Relaxed structures from a DFT study of a free-standing (101) film of 3 cation layers cut from tetragonal (P42/nmc) ZrO2; indexed on a 3.6 × 3.6 × 5.2 Å cell, bare

They can include metastable forms, forms that only their symmetry keeps from distorting, and reference structures, such as a clean host or a free molecule. Many lattices were held, and may come from another functional. Learned potentials proposed many of the starting structures, and made any amorphous part.

A film (24 O and 12 Zr atoms), relaxed in r2SCAN+rVV10:
36
Lattice="7.1895 0 0 3.5947 6.3247 0 0 0 21.6" pbc="T T F"
O 3.607 0.229 7.024
O 7.201 0.229 7.024
O 5.396 3.73 7.21
O 8.991 3.73 7.209
Zr 3.599 4.664 7.833
Zr 7.194 4.665 7.833
Zr 1.795 1.389 7.961
Zr 5.389 1.389 7.961
O 3.596 2.311 8.515
O 7.191 2.311 8.515
O 5.401 5.842 8.773
O 8.995 5.842 8.773
O 3.601 4.462 9.938
O 7.196 4.462 9.938
O 1.8 1.637 10.161
O 5.395 1.637 10.16
Zr 3.598 2.559 10.747
Zr 7.192 2.559 10.747
Zr 5.399 5.644 10.853
Zr 8.993 5.644 10.853
O 3.602 0.24 11.44
O 7.196 0.24 11.44
O 5.395 3.74 11.662
O 8.99 3.74 11.662
O 3.594 2.359 12.827
O 7.189 2.36 12.827
O 5.4 5.891 13.085
O 8.995 5.891 13.085
Zr 3.61 0.488 13.639
Zr 7.205 0.488 13.639
Zr 5.396 3.537 13.767
Zr 8.991 3.537 13.767
O 3.599 4.472 14.39
O 7.194 4.472 14.39
O 1.791 1.648 14.576
O 5.386 1.648 14.576

A film (24 O and 12 Zr atoms), relaxed in r2SCAN+rVV10:
36
Lattice="7.1895 0 0 3.5947 6.3247 0 0 0 22" pbc="T T F"
O 4.136 6.152 6.979
O 3.624 0.369 7.079
O 8.837 3.688 7.182
O 5.417 3.603 7.564
Zr 1.706 1.19 7.911
Zr 3.41 4.531 7.936
Zr 7.222 4.739 7.962
Zr 5.095 1.558 8.15
O 7.143 1.824 8.73
O 3.336 2.434 8.717
O 9.025 5.87 8.676
O 5.823 5.984 9.133
O 7.665 4.156 9.894
O 3.6 4.666 9.999
O 5.124 1.554 10.26
O 1.778 1.673 10.845
Zr 8.899 5.682 10.826
Zr 6.987 2.469 10.87
Zr 3.501 2.755 11.019
Zr 5.163 5.831 11.129
O 5.419 3.82 11.594
O 6.922 0.398 11.666
O 7.165 6.103 11.782
O 9.423 4.089 12.072
O 4.046 2.129 12.898
O 7.273 2.658 12.902
O 5.137 5.846 13.284
Zr 3.399 0.361 13.834
Zr 7.138 0.897 13.927
Zr 5.337 3.618 13.928
O 9.02 6.043 13.876
Zr 8.937 3.846 14.053
O 1.871 1.705 14.608
O 7.066 4.688 14.616
O 3.586 4.129 14.767
O 5.941 2.074 15.021
